Relaxed structures: P213 PtAl(100) on Pbcn Mo2C(111)

4 cells of PtAl(100) on 2 of Mo2C(111), with [011] along [10-1]; the film is strained by +4.3% and −0.7% in the plane and −1.3% along its normal. The learned potential PET-MAD placed the film on the substrate, for up to three pairs of terminations. DFT then relaxed up to 6 Å on each side of the interface, with the rest of the substrate held and the rest of the film rigid, and the same atoms of each slab alone.

The interface (40 Al, 32 C, 64 Mo and 40 Pt atoms), relaxed in r2SCAN+rVV10:
176
Lattice="7.0287 0 0 0.6869 13.9699 0 0 0 35.84" pbc="T T F"
C 0.022 0.194 6.545
Mo 6.858 2.314 6.535
C 3.88 7.178 6.545
Mo 3.688 9.299 6.535
Mo 2.11 0.304 6.71
C 5.54 3.854 6.677
Mo 5.968 7.289 6.71
C 2.369 10.839 6.677
Mo 5.05 0.101 7.145
Mo 1.879 7.086 7.145
C 3.545 1.608 7.289
Mo 4.08 5.192 7.312
C 7.402 8.593 7.289
Mo 0.909 12.177 7.312
C 1.997 5.015 7.356
C 5.855 12 7.356
Mo 6.957 5.028 7.686
Mo 3.786 12.013 7.686
Mo 2.075 2.986 7.879
Mo 5.933 9.971 7.879
Mo 4.972 2.689 8.388
Mo 1.802 9.674 8.388
Mo 0.218 0.824 8.709
Mo 4.076 7.809 8.709
Mo 3.099 0.556 9.226
Mo 6.957 7.541 9.226
Mo 2.129 5.606 9.501
Mo 5.987 12.591 9.501
C 1.654 2.014 9.681
C 7.08 5.465 9.699
C 5.512 8.999 9.681
C 3.909 12.45 9.699
Mo 4.988 5.305 9.887
Mo 1.818 12.29 9.887
Mo 0.214 3.433 10.268
Mo 4.072 10.418 10.268
C 5.165 3.28 10.438
C 1.994 10.264 10.438
C 3.583 6.79 10.469
C 7.441 13.775 10.469
Mo 3.092 3.183 10.683
Mo 6.95 10.167 10.683
Mo 5.301 1.25 10.959
Mo 2.13 8.235 10.959
Mo 1.189 0.937 11.447
Mo 5.046 7.922 11.447
Mo 7.214 6.069 11.708
Mo 4.043 13.053 11.708
Mo 3.096 5.758 12.231
Mo 6.965 12.74 12.23
Mo 5.282 3.816 12.468
Mo 2.13 10.809 12.465
C 4.824 0.201 12.707
C 3.203 3.675 12.688
C 1.643 7.169 12.748
C 7.09 10.675 12.713
Mo 1.11 3.538 12.934
Mo 5.003 10.54 12.898
Mo 3.396 1.667 13.248
Mo 7.275 8.663 13.265
C 3.57 12.011 13.45
C 1.306 1.524 13.498
C 6.721 5.018 13.46
C 5.171 8.524 13.484
Mo 6.244 1.37 13.742
Mo 3.069 8.355 13.75
Mo 5.257 6.443 13.932
Mo 2.124 13.43 13.99
Mo 5.053 13.116 14.467
Mo 1.148 6.098 14.551
Mo 3.283 4.338 14.682
Mo 7.226 11.296 14.741
Mo 6.228 3.986 15.216
Mo 3.156 10.942 15.215
Mo 1.467 2.053 15.537
Mo 5.394 9.011 15.493
C 6.365 1.911 15.748
C 4.779 5.464 15.668
C 1.684 12.401 15.732
C 3.266 8.924 15.773
Mo 4.267 1.73 15.998
Mo 1.13 8.722 16.012
Mo 3.304 6.906 16.19
Mo 7.227 13.862 16.276
C 2.845 3.22 16.477
C 6.764 10.217 16.555
Mo 3.178 13.619 16.618
C 5.225 13.724 16.595
C 1.257 6.716 16.696
Mo 6.201 6.656 16.692
Mo 5.196 11.595 16.794
Mo 1.385 4.592 17.125
Mo 4.251 4.373 17.284
Mo 1.378 11.188 17.367
Mo 6.646 2.661 17.598
Mo 3.548 9.559 17.664
Pt 2.465 2.052 18.429
Al 6.211 10.05 18.651
Al 1.671 13.927 18.757
Al 1.137 6.61 18.933
Al 3.973 6.918 18.884
Pt 6.111 5.174 19.011
Pt 6.47 12.661 18.967
Pt 3.594 12.045 19.123
Al 4.676 2.842 19.294
Pt 1.631 9.04 19.309
Al 3.874 0.287 19.704
Pt 6.043 7.904 19.712
Pt 2.976 4.711 19.757
Al 0.721 3.533 19.891
Pt 6.338 1.252 20.043
Al 1.331 11.383 19.992
Al 3.301 9.507 21.171
Pt 5.66 10.588 21.159
Pt 1.734 0.075 21.298
Pt 2.104 7.101 21.268
Al 2.901 2.516 21.352
Al 6.636 6.056 21.383
Pt 5.434 3.677 21.465
Al 6.896 13.046 21.46
Al 7.389 8.868 22.039
Al 4.052 12.298 22.118
Al 3.735 5.427 22.223
Pt 4.526 0.806 22.281
Al 7.09 1.897 22.32
Pt 1.304 4.284 22.259
Pt 4.894 7.832 22.281
Pt 1.648 11.288 22.345
Pt 5.931 5.382 23.75
Al 1.372 6.478 23.707
Pt 2.52 8.843 23.689
Al 5.025 9.934 23.694
Pt 6.191 12.298 23.748
Pt 2.217 1.842 23.755
Al 4.678 2.958 23.768
Al 1.695 13.43 23.752
Al 3.896 0.118 24.641
Pt 6.374 1.191 24.638
Al 0.554 3.61 24.641
Pt 3.031 4.684 24.638
Al 4.24 7.103 24.641
Pt 6.717 8.176 24.638
Al 0.897 10.595 24.641
Pt 3.375 11.669 24.638
Pt 1.702 0.108 26.119
Al 2.922 2.53 26.128
Pt 5.388 3.6 26.119
Al 6.608 6.022 26.128
Pt 2.045 7.093 26.119
Al 3.266 9.515 26.128
Pt 5.731 10.585 26.119
Al 6.952 13.008 26.128
Pt 4.582 0.797 26.972
Al 7.099 1.891 27.025
Pt 1.239 4.289 26.972
Al 3.756 5.384 27.025
Pt 4.926 7.782 26.972
Al 7.442 8.876 27.025
Pt 1.583 11.274 26.972
Al 4.099 12.369 27.025
Pt 2.266 1.89 28.534
Pt 5.952 5.382 28.534
Pt 2.609 8.875 28.534
Pt 6.295 12.367 28.534
Al 4.698 3 28.6
Al 1.356 6.492 28.6
Al 5.042 9.985 28.6
Al 1.699 13.477 28.6
Al 3.863 0.058 29.339
Pt 6.339 1.25 29.292
Al 0.52 3.551 29.339
Pt 2.996 4.743 29.292
Al 4.207 7.043 29.339
Pt 6.682 8.235 29.292
Al 0.864 10.536 29.339
Pt 3.339 11.728 29.292

The strained slab of P213 PtAl(100) alone (40 Al and 40 Pt atoms), relaxed in r2SCAN+rVV10:
80
Lattice="7.0287 0 0 0.6869 13.9699 0 0 0 24" pbc="T T F"
Pt 2.256 1.781 6.913
Al 4.599 2.841 6.873
Pt 5.942 5.274 6.913
Al 1.257 6.334 6.873
Pt 2.6 8.766 6.913
Al 4.943 9.827 6.873
Pt 6.285 12.259 6.913
Al 1.6 13.319 6.873
Al 3.935 0.04 7.591
Al 0.593 3.533 7.591
Al 4.279 7.026 7.591
Al 0.936 10.518 7.591
Pt 6.364 1.179 7.67
Pt 3.022 4.672 7.67
Pt 6.708 8.165 7.67
Pt 3.365 11.657 7.67
Pt 1.711 0.044 9.204
Al 2.931 2.495 9.182
Pt 5.397 3.537 9.205
Al 6.618 5.988 9.182
Pt 2.054 7.029 9.205
Al 3.275 9.48 9.182
Pt 5.74 10.522 9.205
Al 6.961 12.973 9.182
Pt 4.577 0.717 10.055
Al 7.068 1.816 10.058
Pt 1.235 4.209 10.055
Al 3.725 5.309 10.058
Pt 4.921 7.702 10.055
Al 7.411 8.801 10.058
Pt 1.578 11.194 10.055
Al 4.069 12.294 10.058
Pt 2.219 1.812 11.563
Al 4.681 2.889 11.561
Pt 5.905 5.305 11.563
Al 1.339 6.382 11.561
Pt 2.562 8.797 11.563
Al 5.025 9.874 11.561
Pt 6.248 12.29 11.563
Al 1.682 13.367 11.561
Al 3.887 0.066 12.456
Pt 6.365 1.14 12.453
Al 0.545 3.559 12.456
Pt 3.022 4.632 12.453
Al 4.231 7.051 12.456
Pt 6.708 8.124 12.453
Al 0.888 10.544 12.456
Pt 3.366 11.617 12.453
Pt 1.692 0.056 13.934
Al 2.913 2.478 13.943
Pt 5.378 3.549 13.934
Al 6.599 5.971 13.943
Pt 2.036 7.041 13.934
Al 3.256 9.463 13.943
Pt 5.722 10.533 13.934
Al 6.942 12.956 13.943
Pt 4.573 0.745 14.787
Al 7.09 1.84 14.84
Pt 1.23 4.238 14.787
Al 3.747 5.332 14.84
Pt 4.916 7.73 14.787
Al 7.433 8.825 14.84
Pt 1.574 11.223 14.787
Al 4.09 12.317 14.84
Pt 2.257 1.838 16.349
Pt 5.943 5.331 16.349
Pt 2.6 8.823 16.349
Pt 6.286 12.316 16.349
Al 4.689 2.948 16.415
Al 1.347 6.441 16.415
Al 5.033 9.933 16.415
Al 1.69 13.426 16.415
Pt 6.33 1.199 17.107
Pt 2.987 4.691 17.107
Pt 6.673 8.184 17.107
Pt 3.33 11.676 17.107
Al 3.854 0.007 17.154
Al 0.511 3.499 17.154
Al 4.198 6.992 17.154
Al 0.855 10.484 17.154

The interface (40 Al, 32 C, 64 Mo and 40 Pt atoms), relaxed in r2SCAN+rVV10:
176
Lattice="7.0287 0 0 0.6869 13.9699 0 0 0 38.4" pbc="T T F"
Mo 4.126 2.591 7.645
Mo 0.956 9.576 7.645
Mo 6.884 2.232 8.164
Mo 3.713 9.217 8.164
C 0.075 0.135 8.252
C 5.553 3.864 8.267
C 3.933 7.12 8.252
C 2.382 10.849 8.267
Mo 2.105 0.344 8.387
Mo 5.963 7.329 8.387
Mo 5.081 0.103 8.779
Mo 1.91 7.088 8.779
C 1.956 5.043 9.038
Mo 4.033 5.161 8.969
C 5.814 12.028 9.038
Mo 0.862 12.146 8.969
C 3.573 1.562 9.22
C 7.431 8.547 9.22
Mo 6.942 4.963 9.368
Mo 3.771 11.948 9.368
Mo 2.062 3.029 9.579
Mo 5.92 10.014 9.579
Mo 5.081 2.704 10.183
Mo 1.91 9.69 10.183
Mo 0.227 0.842 10.418
Mo 4.085 7.827 10.418
Mo 3.088 0.539 10.965
Mo 6.946 7.524 10.965
Mo 2.13 5.603 11.2
Mo 5.988 12.588 11.2
C 1.654 2.018 11.404
C 7.081 5.456 11.4
C 5.512 9.003 11.404
C 3.91 12.44 11.4
Mo 4.995 5.32 11.599
Mo 1.825 12.305 11.599
Mo 0.213 3.439 11.976
Mo 4.071 10.425 11.976
C 5.162 3.301 12.197
C 3.578 6.792 12.178
C 1.991 10.286 12.197
C 7.436 13.777 12.178
Mo 3.083 3.185 12.407
Mo 6.941 10.17 12.407
Mo 5.297 1.244 12.674
Mo 2.127 8.229 12.674
Mo 1.189 0.937 13.167
Mo 5.046 7.922 13.167
Mo 7.214 6.069 13.428
Mo 4.043 13.053 13.428
Mo 3.121 5.769 13.938
Mo 6.961 12.744 13.935
Mo 5.299 3.829 14.194
Mo 2.137 10.805 14.217
C 4.826 0.199 14.441
C 3.224 3.688 14.443
C 1.669 7.193 14.419
C 7.059 10.665 14.406
Mo 1.141 3.553 14.624
Mo 4.977 10.511 14.648
Mo 3.398 1.675 14.959
Mo 7.258 8.659 14.974
C 1.307 1.539 15.213
C 6.753 5.024 15.168
C 5.168 8.511 15.222
C 3.572 11.974 15.225
Mo 6.237 1.407 15.456
Mo 3.072 8.382 15.485
Mo 5.303 6.457 15.671
Mo 2.117 13.437 15.653
Mo 1.202 6.146 16.19
Mo 5.061 13.088 16.206
Mo 7.193 11.319 16.382
Mo 3.303 4.335 16.458
Mo 6.323 3.951 16.904
Mo 3.12 10.956 17.03
Mo 1.459 2.057 17.232
Mo 5.298 8.993 17.251
C 4.81 5.418 17.394
C 1.67 12.45 17.377
C 6.433 1.979 17.624
C 3.262 8.912 17.589
Mo 4.345 1.788 17.674
Mo 1.186 8.79 17.702
Mo 7.206 13.918 17.9
Mo 3.363 6.897 18.103
C 6.682 10.152 18.222
C 2.845 3.207 18.301
Mo 6.31 6.619 18.274
C 1.329 6.777 18.282
C 5.147 13.726 18.263
Mo 3.091 13.668 18.378
Mo 1.313 4.686 18.498
Mo 5.257 11.605 18.647
Mo 4.535 4.186 18.97
Mo 0.98 11.461 19.011
Pt 6.374 1.988 20.005
Pt 6.589 8.871 20.12
Al 1.859 2.674 20.231
Al 2.152 9.599 20.323
Al 5.719 13.667 20.318
Al 5.097 6.37 20.542
Pt 3.201 12.005 20.482
Pt 2.785 5.2 20.746
Pt 6.907 4.638 20.938
Al 1.426 13.92 20.879
Al 1.024 6.992 21.003
Pt 3.137 0.852 21.336
Al 4.802 10.28 21.312
Al 4.546 3.19 21.419
Pt 3.493 7.945 21.411
Pt 7.045 11.546 21.376
Al 6.909 2.313 22.59
Al 7.174 9.308 22.718
Pt 2.253 3.31 22.767
Pt 6.024 6.928 22.803
Pt 2.567 10.358 22.789
Al 3.866 12.751 22.818
Pt 6.372 13.95 22.773
Al 3.589 5.814 22.961
Al 0.625 5.111 23.564
Pt 1.415 0.551 23.677
Al 3.927 1.612 23.704
Pt 5.266 3.998 23.683
Pt 1.76 7.546 23.696
Al 4.272 8.659 23.73
Pt 5.487 11.016 23.734
Al 0.939 12.154 23.684
Pt 6.128 1.629 25.169
Al 1.539 2.692 25.159
Pt 2.765 5.092 25.186
Al 5.282 6.191 25.188
Pt 6.462 8.608 25.186
Al 1.887 9.695 25.172
Pt 3.118 12.096 25.174
Al 5.608 13.202 25.17
Pt 3.249 0.951 26.074
Al 4.458 3.37 26.077
Pt 6.935 4.444 26.074
Al 1.115 6.863 26.077
Pt 3.593 7.936 26.074
Al 4.801 10.355 26.077
Pt 7.279 11.429 26.074
Al 1.459 13.848 26.077
Al 6.826 2.29 27.564
Pt 2.263 3.36 27.555
Al 3.483 5.782 27.564
Pt 5.949 6.853 27.555
Al 7.17 9.275 27.564
Pt 2.607 10.345 27.555
Al 3.827 12.768 27.564
Pt 6.293 13.838 27.555
Pt 1.457 0.557 28.407
Pt 5.143 4.05 28.407
Pt 1.801 7.542 28.407
Pt 5.487 11.034 28.407
Al 3.974 1.651 28.461
Al 0.631 5.144 28.461
Al 4.317 8.636 28.461
Al 0.975 12.129 28.461
Pt 6.17 1.65 29.97
Al 1.574 2.76 30.036
Pt 2.827 5.142 29.97
Al 5.26 6.253 30.036
Pt 6.513 8.635 29.97
Al 1.917 9.745 30.036
Pt 3.171 12.127 29.97
Al 5.603 13.237 30.036
Pt 3.214 1.01 30.727
Pt 6.9 4.503 30.727
Pt 3.557 7.995 30.727
Pt 7.244 11.488 30.727
Al 4.425 3.311 30.775
Al 1.082 6.803 30.775
Al 4.768 10.296 30.775
Al 1.425 13.788 30.775

The interface (40 Al, 32 C, 64 Mo and 40 Pt atoms), relaxed in r2SCAN+rVV10:
176
Lattice="7.0287 0 0 0.6869 13.9699 0 0 0 38.4" pbc="T T F"
Mo 1.798 4.07 7.636
Mo 5.656 11.055 7.636
Mo 3.946 2.787 7.922
Mo 0.775 9.771 7.922
Mo 6.997 2.372 8.391
Mo 3.826 9.357 8.391
C 0.052 0.264 8.519
C 5.523 3.855 8.534
C 3.91 7.248 8.519
C 2.352 10.84 8.534
Mo 2.095 0.374 8.682
Mo 5.953 7.359 8.682
Mo 5.077 0.156 9.057
Mo 1.906 7.141 9.057
Mo 4.085 5.262 9.209
Mo 0.914 12.247 9.209
C 1.955 5.098 9.377
C 5.812 12.083 9.377
C 3.582 1.587 9.478
C 7.439 8.572 9.478
Mo 6.87 5.016 9.642
Mo 3.7 12.001 9.642
Mo 2.105 3.032 9.984
Mo 5.963 10.017 9.984
Mo 5.071 2.724 10.462
Mo 1.901 9.709 10.462
Mo 0.206 0.863 10.716
Mo 4.064 7.848 10.716
Mo 3.1 0.551 11.252
Mo 6.958 7.536 11.252
Mo 2.132 5.628 11.456
Mo 5.99 12.613 11.456
C 1.637 1.989 11.75
C 7.083 5.464 11.694
C 5.495 8.974 11.75
C 3.912 12.449 11.694
Mo 4.997 5.326 11.886
Mo 1.826 12.311 11.886
Mo 0.208 3.455 12.286
Mo 4.066 10.44 12.286
C 5.16 3.302 12.48
C 3.581 6.793 12.469
C 1.99 10.287 12.48
C 7.438 13.778 12.469
Mo 3.09 3.176 12.718
Mo 6.948 10.161 12.718
Mo 5.285 1.235 12.951
Mo 2.114 8.22 12.951
Mo 1.189 0.937 13.466
Mo 5.046 7.922 13.466
Mo 7.228 6.051 13.74
Mo 4.033 13.031 13.746
Mo 3.106 5.755 14.215
Mo 6.949 12.749 14.234
Mo 5.305 3.838 14.488
Mo 2.161 10.812 14.498
C 4.797 0.209 14.712
C 3.222 3.688 14.746
C 1.668 7.2 14.706
C 7.101 10.693 14.734
Mo 1.133 3.54 14.933
Mo 5.018 10.548 14.949
Mo 3.374 1.686 15.341
Mo 7.272 8.665 15.258
C 1.295 1.537 15.549
C 6.755 5.01 15.502
C 5.191 8.52 15.503
C 3.575 11.964 15.544
Mo 6.24 1.387 15.722
Mo 3.104 8.373 15.72
Mo 5.258 6.424 15.913
Mo 2.139 13.436 16.004
Mo 1.193 6.171 16.478
Mo 5.019 13.159 16.492
Mo 7.322 11.32 16.746
Mo 3.37 4.309 16.758
Mo 6.27 3.994 17.262
Mo 3.186 11.001 17.38
Mo 5.348 9.039 17.494
Mo 1.379 2.067 17.596
C 4.791 5.408 17.704
C 6.316 1.97 17.761
Mo 1.203 8.734 17.84
C 3.291 8.915 17.788
C 1.715 12.41 17.823
Mo 4.257 1.8 18.015
Mo 7.23 13.878 18.134
Mo 3.406 6.919 18.342
Mo 6.295 6.547 18.474
C 6.941 10.135 18.521
C 5.189 13.687 18.511
C 2.876 3.285 18.58
Mo 1.364 4.753 18.689
C 1.344 6.858 18.702
Mo 5.574 11.54 18.754
Mo 3.102 13.589 18.758
Al 1.318 10.203 20.235
Pt 3.747 4.156 20.313
Pt 3.613 11.095 20.368
Pt 0.264 0.774 20.502
Al 1.376 2.976 20.478
Pt 0.436 7.813 20.538
Al 5.527 13.812 20.499
Al 4.946 6.838 20.61
Pt 6.67 4.928 21.088
Al 5.479 2.53 21.24
Al 2.125 5.96 21.207
Al 5.592 9.576 21.209
Pt 3.167 8.389 21.303
Pt 6.873 11.898 21.335
Pt 3.066 1.308 21.353
Al 2.337 12.898 21.373
Al 6.392 0.091 22.825
Pt 0.602 2.513 22.81
Al 3.082 3.541 22.759
Pt 4.261 5.901 22.794
Al 6.713 7.016 22.816
Pt 0.819 9.452 22.806
Al 3.266 10.504 22.805
Pt 4.569 12.913 22.818
Al 2.242 0.709 23.713
Pt 4.737 1.821 23.699
Al 5.966 4.227 23.673
Pt 1.383 5.28 23.657
Al 2.555 7.682 23.679
Pt 5.014 8.787 23.694
Al 6.229 11.174 23.716
Pt 1.659 12.277 23.734
Pt 0.047 0.738 25.203
Al 1.282 3.15 25.201
Pt 3.744 4.218 25.191
Al 4.939 6.622 25.187
Pt 0.381 7.684 25.191
Al 1.576 10.085 25.18
Pt 4.048 11.188 25.181
Al 5.288 13.605 25.189
Pt 2.914 1.388 26.09
Al 5.391 2.462 26.093
Pt 6.6 4.881 26.09
Al 2.049 5.954 26.093
Pt 3.257 8.373 26.09
Al 5.735 9.447 26.093
Pt 6.943 11.866 26.09
Al 2.392 12.939 26.093
Al 6.366 0.049 27.581
Pt 0.557 2.472 27.572
Al 3.023 3.542 27.581
Pt 4.244 5.964 27.572
Al 6.709 7.034 27.581
Pt 0.901 9.457 27.572
Al 3.367 10.527 27.581
Pt 4.587 12.949 27.572
Pt 4.706 1.782 28.424
Pt 1.363 5.275 28.424
Pt 5.049 8.767 28.424
Pt 1.706 12.26 28.424
Al 2.189 0.688 28.478
Al 5.875 4.18 28.478
Al 2.533 7.673 28.478
Al 6.219 11.165 28.478
Pt 7.022 0.69 29.986
Pt 3.679 4.182 29.986
Pt 7.365 7.675 29.986
Pt 4.023 11.167 29.986
Al 1.247 3.072 30.052
Al 4.933 6.564 30.052
Al 1.59 10.057 30.052
Al 5.276 13.549 30.052
Pt 2.949 1.329 30.744
Pt 6.635 4.822 30.744
Pt 3.293 8.314 30.744
Pt 6.979 11.807 30.744
Al 5.425 2.521 30.791
Al 2.082 6.014 30.791
Al 5.768 9.506 30.791
Al 2.425 12.999 30.791
